Relaxed structures: SbS

Biaxial strain was applied to SbS in the (0001) plane. Positive strain is tensile. The atoms and the rest of the lattice relaxed, so that the only stress is the imposed one.

SbS (P-3m1), relaxed in r2SCAN+D3(BJ) (our DFT code):
{"group": "P-3m1", "cell": {"a": 3.953, "c": 22.713}, "sites": [["S", "2c", 0, 0, 0.3399], ["S", "2d", "1/3", "2/3", 0.0611], ["S", "2d", "1/3", "2/3", 0.7995], ["Sb", "2c", 0, 0, 0.1219], ["Sb", "2d", "1/3", "2/3", 0.2777], ["Sb", "2d", "1/3", "2/3", 0.5367]]}

SbS (P-3m1), relaxed in LDA (VASP):
{"group": "P-3m1", "cell": {"a": 3.943, "c": 21.285}, "sites": [["S", "2c", 0, 0, 0.3512], ["S", "2d", "1/3", "2/3", 0.0571], ["S", "2d", "1/3", "2/3", 0.796], ["Sb", "2c", 0, 0, 0.1218], ["Sb", "2d", "1/3", "2/3", 0.2839], ["Sb", "2d", "1/3", "2/3", 0.5396]]}

SbS (P-3m1), relaxed in vdW-DF3-opt2 (Quantum ESPRESSO):
{"group": "P-3m1", "cell": {"a": 3.995, "c": 22.021}, "sites": [["S", "2c", 0, 0, 0.3473], ["S", "2d", "1/3", "2/3", 0.0585], ["S", "2d", "1/3", "2/3", 0.797], ["Sb", "2c", 0, 0, 0.1216], ["Sb", "2d", "1/3", "2/3", 0.2821], ["Sb", "2d", "1/3", "2/3", 0.5382]]}

SbS (P-3m1), relaxed in r2SCAN+D4 (our DFT code):
{"group": "P-3m1", "cell": {"a": 3.955, "c": 22.966}, "sites": [["S", "2c", 0, 0, 0.3381], ["S", "2d", "1/3", "2/3", 0.0619], ["S", "2d", "1/3", "2/3", 0.8], ["Sb", "2c", 0, 0, 0.1221], ["Sb", "2d", "1/3", "2/3", 0.2766], ["Sb", "2d", "1/3", "2/3", 0.5363]]}

SbS (P-3m1), relaxed in PBEsol+D3 (SIESTA) (doubtful: it relaxed to a cell whose proportions differ from the given one's by over 8%):
{"group": "P-3m1", "cell": {"a": 3.978, "c": 20.936}, "sites": [["S", "2c", 0, 0, 0.353], ["S", "2d", "1/3", "2/3", 0.0517], ["S", "2d", "1/3", "2/3", 0.7977], ["Sb", "2c", 0, 0, 0.1188], ["Sb", "2d", "1/3", "2/3", 0.2839], ["Sb", "2d", "1/3", "2/3", 0.5402]]}

SbS (P-3m1), -1% biaxial strain in the (0001) plane, relaxed in r2SCAN+D3(BJ) (our DFT code):
{"group": "P-3m1", "cell": {"a": 3.913, "c": 23.09}, "sites": [["S", "2c", 0, 0, 0.3379], ["S", "2d", "1/3", "2/3", 0.0606], ["S", "2d", "1/3", "2/3", 0.8007], ["Sb", "2c", 0, 0, 0.1213], ["Sb", "2d", "1/3", "2/3", 0.276], ["Sb", "2d", "1/3", "2/3", 0.5365]]}

SbS (P-3m1), -1% biaxial strain in the (0001) plane, relaxed in rVV10 (our DFT code):
{"group": "P-3m1", "cell": {"a": 4.011, "c": 22.63}, "sites": [["S", "2c", 0, 0, 0.3449], ["S", "2d", "1/3", "2/3", 0.0581], ["S", "2d", "1/3", "2/3", 0.7984], ["Sb", "2c", 0, 0, 0.1204], ["Sb", "2d", "1/3", "2/3", 0.2808], ["Sb", "2d", "1/3", "2/3", 0.5377]]}

SbS (P-3m1), -1% biaxial strain in the (0001) plane, relaxed in LDA (VASP):
{"group": "P-3m1", "cell": {"a": 3.904, "c": 21.547}, "sites": [["S", "2c", 0, 0, 0.351], ["S", "2d", "1/3", "2/3", 0.057], ["S", "2d", "1/3", "2/3", 0.7962], ["Sb", "2c", 0, 0, 0.1219], ["Sb", "2d", "1/3", "2/3", 0.2836], ["Sb", "2d", "1/3", "2/3", 0.5395]]}

SbS (P-3m1), -1% biaxial strain in the (0001) plane, relaxed in vdW-DF3-opt2 (Quantum ESPRESSO):
{"group": "P-3m1", "cell": {"a": 3.955, "c": 22.322}, "sites": [["S", "2c", 0, 0, 0.3465], ["S", "2d", "1/3", "2/3", 0.0584], ["S", "2d", "1/3", "2/3", 0.7976], ["Sb", "2c", 0, 0, 0.1216], ["Sb", "2d", "1/3", "2/3", 0.2814], ["Sb", "2d", "1/3", "2/3", 0.5381]]}

SbS (P-3m1), -1% biaxial strain in the (0001) plane, relaxed in r2SCAN+D4 (our DFT code):
{"group": "P-3m1", "cell": {"a": 3.915, "c": 23.368}, "sites": [["S", "2c", 0, 0, 0.3358], ["S", "2d", "1/3", "2/3", 0.0613], ["S", "2d", "1/3", "2/3", 0.8014], ["Sb", "2c", 0, 0, 0.1213], ["Sb", "2d", "1/3", "2/3", 0.2747], ["Sb", "2d", "1/3", "2/3", 0.5361]]}

SbS (P-3m1), -1% biaxial strain in the (0001) plane, relaxed in PBEsol+D3 (SIESTA) (doubtful: it relaxed to a cell whose proportions differ from the given one's by over 8%):
{"group": "P-3m1", "cell": {"a": 3.939, "c": 21.194}, "sites": [["S", "2c", 0, 0, 0.3529], ["S", "2d", "1/3", "2/3", 0.0517], ["S", "2d", "1/3", "2/3", 0.7978], ["Sb", "2c", 0, 0, 0.119], ["Sb", "2d", "1/3", "2/3", 0.2837], ["Sb", "2d", "1/3", "2/3", 0.5403]]}

SbS (P-3m1), -0.5% biaxial strain in the (0001) plane, relaxed in r2SCAN+D3(BJ) (our DFT code):
{"group": "P-3m1", "cell": {"a": 3.933, "c": 22.901}, "sites": [["S", "2c", 0, 0, 0.339], ["S", "2d", "1/3", "2/3", 0.0609], ["S", "2d", "1/3", "2/3", 0.8], ["Sb", "2c", 0, 0, 0.1217], ["Sb", "2d", "1/3", "2/3", 0.2769], ["Sb", "2d", "1/3", "2/3", 0.5366]]}

SbS (P-3m1), -0.5% biaxial strain in the (0001) plane, relaxed in rVV10 (our DFT code):
{"group": "P-3m1", "cell": {"a": 4.031, "c": 22.479}, "sites": [["S", "2c", 0, 0, 0.3453], ["S", "2d", "1/3", "2/3", 0.0582], ["S", "2d", "1/3", "2/3", 0.7981], ["Sb", "2c", 0, 0, 0.1204], ["Sb", "2d", "1/3", "2/3", 0.2812], ["Sb", "2d", "1/3", "2/3", 0.5377]]}

SbS (P-3m1), -0.5% biaxial strain in the (0001) plane, relaxed in LDA (VASP):
{"group": "P-3m1", "cell": {"a": 3.924, "c": 21.415}, "sites": [["S", "2c", 0, 0, 0.3511], ["S", "2d", "1/3", "2/3", 0.0571], ["S", "2d", "1/3", "2/3", 0.7961], ["Sb", "2c", 0, 0, 0.1219], ["Sb", "2d", "1/3", "2/3", 0.2838], ["Sb", "2d", "1/3", "2/3", 0.5396]]}

SbS (P-3m1), -0.5% biaxial strain in the (0001) plane, relaxed in vdW-DF3-opt2 (Quantum ESPRESSO):
{"group": "P-3m1", "cell": {"a": 3.975, "c": 22.168}, "sites": [["S", "2c", 0, 0, 0.3469], ["S", "2d", "1/3", "2/3", 0.0585], ["S", "2d", "1/3", "2/3", 0.7973], ["Sb", "2c", 0, 0, 0.1216], ["Sb", "2d", "1/3", "2/3", 0.2818], ["Sb", "2d", "1/3", "2/3", 0.5382]]}

SbS (P-3m1), -0.5% biaxial strain in the (0001) plane, relaxed in r2SCAN+D4 (our DFT code):
{"group": "P-3m1", "cell": {"a": 3.935, "c": 23.171}, "sites": [["S", "2c", 0, 0, 0.3369], ["S", "2d", "1/3", "2/3", 0.0616], ["S", "2d", "1/3", "2/3", 0.8007], ["Sb", "2c", 0, 0, 0.1217], ["Sb", "2d", "1/3", "2/3", 0.2756], ["Sb", "2d", "1/3", "2/3", 0.5362]]}

SbS (P-3m1), -0.5% biaxial strain in the (0001) plane, relaxed in PBEsol+D3 (SIESTA) (doubtful: it relaxed to a cell whose proportions differ from the given one's by over 8%):
{"group": "P-3m1", "cell": {"a": 3.958, "c": 21.061}, "sites": [["S", "2c", 0, 0, 0.3529], ["S", "2d", "1/3", "2/3", 0.0516], ["S", "2d", "1/3", "2/3", 0.7978], ["Sb", "2c", 0, 0, 0.1188], ["Sb", "2d", "1/3", "2/3", 0.2837], ["Sb", "2d", "1/3", "2/3", 0.5403]]}

SbS (P-3m1), +0.5% biaxial strain in the (0001) plane, relaxed in r2SCAN+D3(BJ) (our DFT code):
{"group": "P-3m1", "cell": {"a": 3.973, "c": 22.529}, "sites": [["S", "2c", 0, 0, 0.3409], ["S", "2d", "1/3", "2/3", 0.0614], ["S", "2d", "1/3", "2/3", 0.7988], ["Sb", "2c", 0, 0, 0.1222], ["Sb", "2d", "1/3", "2/3", 0.2785], ["Sb", "2d", "1/3", "2/3", 0.5368]]}

SbS (P-3m1), +0.5% biaxial strain in the (0001) plane, relaxed in rVV10 (our DFT code):
{"group": "P-3m1", "cell": {"a": 4.071, "c": 22.193}, "sites": [["S", "2c", 0, 0, 0.346], ["S", "2d", "1/3", "2/3", 0.0583], ["S", "2d", "1/3", "2/3", 0.7977], ["Sb", "2c", 0, 0, 0.1203], ["Sb", "2d", "1/3", "2/3", 0.2817], ["Sb", "2d", "1/3", "2/3", 0.5378]]}

SbS (P-3m1), +0.5% biaxial strain in the (0001) plane, relaxed in LDA (VASP):
{"group": "P-3m1", "cell": {"a": 3.963, "c": 21.155}, "sites": [["S", "2c", 0, 0, 0.3513], ["S", "2d", "1/3", "2/3", 0.0571], ["S", "2d", "1/3", "2/3", 0.7959], ["Sb", "2c", 0, 0, 0.1218], ["Sb", "2d", "1/3", "2/3", 0.284], ["Sb", "2d", "1/3", "2/3", 0.5396]]}

SbS (P-3m1), +0.5% biaxial strain in the (0001) plane, relaxed in vdW-DF3-opt2 (Quantum ESPRESSO):
{"group": "P-3m1", "cell": {"a": 4.015, "c": 21.875}, "sites": [["S", "2c", 0, 0, 0.3476], ["S", "2d", "1/3", "2/3", 0.0585], ["S", "2d", "1/3", "2/3", 0.7968], ["Sb", "2c", 0, 0, 0.1216], ["Sb", "2d", "1/3", "2/3", 0.2823], ["Sb", "2d", "1/3", "2/3", 0.5383]]}

SbS (P-3m1), +0.5% biaxial strain in the (0001) plane, relaxed in r2SCAN+D4 (our DFT code):
{"group": "P-3m1", "cell": {"a": 3.974, "c": 22.774}, "sites": [["S", "2c", 0, 0, 0.3391], ["S", "2d", "1/3", "2/3", 0.0622], ["S", "2d", "1/3", "2/3", 0.7993], ["Sb", "2c", 0, 0, 0.1224], ["Sb", "2d", "1/3", "2/3", 0.2775], ["Sb", "2d", "1/3", "2/3", 0.5364]]}

SbS (P-3m1), +0.5% biaxial strain in the (0001) plane, relaxed in PBEsol+D3 (SIESTA) (doubtful: it relaxed to a cell whose proportions differ from the given one's by over 8%):
{"group": "P-3m1", "cell": {"a": 3.998, "c": 20.81}, "sites": [["S", "2c", 0, 0, 0.3529], ["S", "2d", "1/3", "2/3", 0.0517], ["S", "2d", "1/3", "2/3", 0.7977], ["Sb", "2c", 0, 0, 0.1188], ["Sb", "2d", "1/3", "2/3", 0.2839], ["Sb", "2d", "1/3", "2/3", 0.5402]]}

SbS (P-3m1), +1% biaxial strain in the (0001) plane, relaxed in r2SCAN+D3(BJ) (our DFT code):
{"group": "P-3m1", "cell": {"a": 3.992, "c": 22.35}, "sites": [["S", "2c", 0, 0, 0.3416], ["S", "2d", "1/3", "2/3", 0.0616], ["S", "2d", "1/3", "2/3", 0.7983], ["Sb", "2c", 0, 0, 0.1224], ["Sb", "2d", "1/3", "2/3", 0.2792], ["Sb", "2d", "1/3", "2/3", 0.5369]]}

SbS (P-3m1), +1% biaxial strain in the (0001) plane, relaxed in rVV10 (our DFT code):
{"group": "P-3m1", "cell": {"a": 4.092, "c": 22.054}, "sites": [["S", "2c", 0, 0, 0.3462], ["S", "2d", "1/3", "2/3", 0.0583], ["S", "2d", "1/3", "2/3", 0.7975], ["Sb", "2c", 0, 0, 0.1203], ["Sb", "2d", "1/3", "2/3", 0.282], ["Sb", "2d", "1/3", "2/3", 0.5378]]}

SbS (P-3m1), +1% biaxial strain in the (0001) plane, relaxed in LDA (VASP):
{"group": "P-3m1", "cell": {"a": 3.983, "c": 21.013}, "sites": [["S", "2c", 0, 0, 0.3514], ["S", "2d", "1/3", "2/3", 0.0571], ["S", "2d", "1/3", "2/3", 0.7958], ["Sb", "2c", 0, 0, 0.1217], ["Sb", "2d", "1/3", "2/3", 0.2843], ["Sb", "2d", "1/3", "2/3", 0.5396]]}

SbS (P-3m1), +1% biaxial strain in the (0001) plane, relaxed in vdW-DF3-opt2 (Quantum ESPRESSO):
{"group": "P-3m1", "cell": {"a": 4.035, "c": 21.735}, "sites": [["S", "2c", 0, 0, 0.3478], ["S", "2d", "1/3", "2/3", 0.0586], ["S", "2d", "1/3", "2/3", 0.7966], ["Sb", "2c", 0, 0, 0.1216], ["Sb", "2d", "1/3", "2/3", 0.2826], ["Sb", "2d", "1/3", "2/3", 0.5383]]}

SbS (P-3m1), +1% biaxial strain in the (0001) plane, relaxed in r2SCAN+D4 (our DFT code):
{"group": "P-3m1", "cell": {"a": 3.994, "c": 22.573}, "sites": [["S", "2c", 0, 0, 0.3401], ["S", "2d", "1/3", "2/3", 0.0624], ["S", "2d", "1/3", "2/3", 0.7987], ["Sb", "2c", 0, 0, 0.1226], ["Sb", "2d", "1/3", "2/3", 0.2783], ["Sb", "2d", "1/3", "2/3", 0.5366]]}

SbS (P-3m1), +1% biaxial strain in the (0001) plane, relaxed in PBEsol+D3 (SIESTA) (doubtful: it relaxed to a cell whose proportions differ from the given one's by over 8%):
{"group": "P-3m1", "cell": {"a": 4.018, "c": 20.687}, "sites": [["S", "2c", 0, 0, 0.3529], ["S", "2d", "1/3", "2/3", 0.052], ["S", "2d", "1/3", "2/3", 0.7975], ["Sb", "2c", 0, 0, 0.1187], ["Sb", "2d", "1/3", "2/3", 0.284], ["Sb", "2d", "1/3", "2/3", 0.5402]]}

SbS (P-3m1), +1% biaxial strain in the (0001) plane, other dimensions held, relaxed in r2SCAN+D3(BJ) (our DFT code):
{"group": "P-3m1", "cell": {"a": 3.992, "c": 22.712}, "sites": [["S", "2c", 0, 0, 0.3392], ["S", "2d", "1/3", "2/3", 0.0627], ["S", "2d", "1/3", "2/3", 0.7989], ["Sb", "2c", 0, 0, 0.1227], ["Sb", "2d", "1/3", "2/3", 0.2777], ["Sb", "2d", "1/3", "2/3", 0.5364]]}

SbS (P-3m1), +1% biaxial strain in the (0001) plane, other dimensions held, relaxed in rVV10 (our DFT code):
{"group": "P-3m1", "cell": {"a": 4.092, "c": 22.335}, "sites": [["S", "2c", 0, 0, 0.345], ["S", "2d", "1/3", "2/3", 0.0596], ["S", "2d", "1/3", "2/3", 0.7975], ["Sb", "2c", 0, 0, 0.121], ["Sb", "2d", "1/3", "2/3", 0.2815], ["Sb", "2d", "1/3", "2/3", 0.5375]]}

SbS (P-3m1), +1% biaxial strain in the (0001) plane, other dimensions held, relaxed in LDA (VASP):
{"group": "P-3m1", "cell": {"a": 3.983, "c": 21.286}, "sites": [["S", "2c", 0, 0, 0.3507], ["S", "2d", "1/3", "2/3", 0.059], ["S", "2d", "1/3", "2/3", 0.7953], ["Sb", "2c", 0, 0, 0.1228], ["Sb", "2d", "1/3", "2/3", 0.2841], ["Sb", "2d", "1/3", "2/3", 0.5392]]}

SbS (P-3m1), +1% biaxial strain in the (0001) plane, other dimensions held, relaxed in vdW-DF3-opt2 (Quantum ESPRESSO):
{"group": "P-3m1", "cell": {"a": 4.035, "c": 22.021}, "sites": [["S", "2c", 0, 0, 0.3467], ["S", "2d", "1/3", "2/3", 0.0602], ["S", "2d", "1/3", "2/3", 0.7964], ["Sb", "2c", 0, 0, 0.1225], ["Sb", "2d", "1/3", "2/3", 0.2822], ["Sb", "2d", "1/3", "2/3", 0.5379]]}

SbS (P-3m1), +1% biaxial strain in the (0001) plane, other dimensions held, relaxed in r2SCAN+D4 (our DFT code):
{"group": "P-3m1", "cell": {"a": 3.994, "c": 22.974}, "sites": [["S", "2c", 0, 0, 0.3374], ["S", "2d", "1/3", "2/3", 0.0636], ["S", "2d", "1/3", "2/3", 0.7994], ["Sb", "2c", 0, 0, 0.123], ["Sb", "2d", "1/3", "2/3", 0.2767], ["Sb", "2d", "1/3", "2/3", 0.536]]}

SbS (P-3m1), +1% biaxial strain in the (0001) plane, other dimensions held, relaxed in PBEsol+D3 (SIESTA) (doubtful: it relaxed to a cell whose proportions differ from the given one's by over 8%):
{"group": "P-3m1", "cell": {"a": 4.018, "c": 20.933}, "sites": [["S", "2c", 0, 0, 0.3521], ["S", "2d", "1/3", "2/3", 0.053], ["S", "2d", "1/3", "2/3", 0.7974], ["Sb", "2c", 0, 0, 0.1192], ["Sb", "2d", "1/3", "2/3", 0.2837], ["Sb", "2d", "1/3", "2/3", 0.5399]]}
